Trigonal KLaGeF6 from first principles

KLaGeF6 was modelled from CsLaPbF6 (P3; itself a constructed crystal) by replacing Cs by K, then replacing Pb by Ge.

The DFT code relaxed the cell in PBEsol, with the DFT code's soft PAW datasets, plane waves to 420 eV, Gaussian smearing of 0.02 eV. A copy was also relaxed with the hybrid HSE06 and the machine-learned potential PET-MAD-S 1.6.

Computing times, on virtual CPUs of a shared Intel Xeon server
Method | k-points | One run
PBEsol | 4×4×6 | 43 s on 1 CPU
r2SCAN | 4×4×6 | 20 s on 1 CPU
RS-DDH | 2×2×4 | 60 s on 1 CPU
HSE06 | 3×3×4 | 93 s on 1 CPU
PET-MAD-S 1.6 | n/a | under 1 s on 1 CPU
One run is the wall time to compute the 9-atom cell from scratch, at fixed geometry with those k-points, plus any analysis of its bands, orbitals and charges, which differs between methods. One run of RS-DDH leaves out the run for its permittivity. Semilocal runs correct the energies, forces and stresses of HSE06 for a coarse k-mesh, and a single run's time leaves them out.

An atom moved by 0.8 Å as the cell relaxed, so its bonds may not be those that it was built with. The HSE06 k-mesh is coarse, which can put its gap about 0.05 eV off.

The crystal is trigonal (P3). Its primitive cell in POSCAR format:
KLaGeF6
1.0
6.5435 0 0
-3.2717 5.6668 0
0 0 3.7207
F K La Ge
6 1 1 1
Direct
0.3347 0.9123 0.4652
0.5776 0.6653 0.4652
0.0877 0.4224 0.4652
0.8772 0.5966 0.9422
0.7194 0.1228 0.9422
0.4034 0.2806 0.9422
0 0 0.2223
0.6667 0.3333 0.4467
0.3333 0.6667 0.7665

K has 6 F at 2.56 to 2.68 Å; Ge has 3 F at 1.96 Å.

Property | Method and value
Band gap (eV) | PBEsol gives 4.46, HSE06 gives 6.11
Formation energy (eV/atom) | PBEsol gives −3.157, HSE06 gives −3.267, PET-MAD-S 1.6 gives −3.415
Volume per atom (Å³) | PBEsol gives 15.33, HSE06 gives 15.99, PET-MAD-S 1.6 gives 15.51
Mean static permittivity | PBEsol gives 12.7
Bulk modulus (GPa) | PBEsol gives 42, HSE06 gives 37, PET-MAD-S 1.6 gives 42
Harmonic-mean electron mass (m_e) | HSE06 gives 1.170

In PBEsol the gap is nearly direct; the valence edge is mainly F p and Ge s; the conduction edge is mainly La f. The hybrid RS-DDH in a DFT program disagrees on the band gap, giving 8.08 eV.

At 0 K, PBEsol finds no imaginary vibration at the zone centre.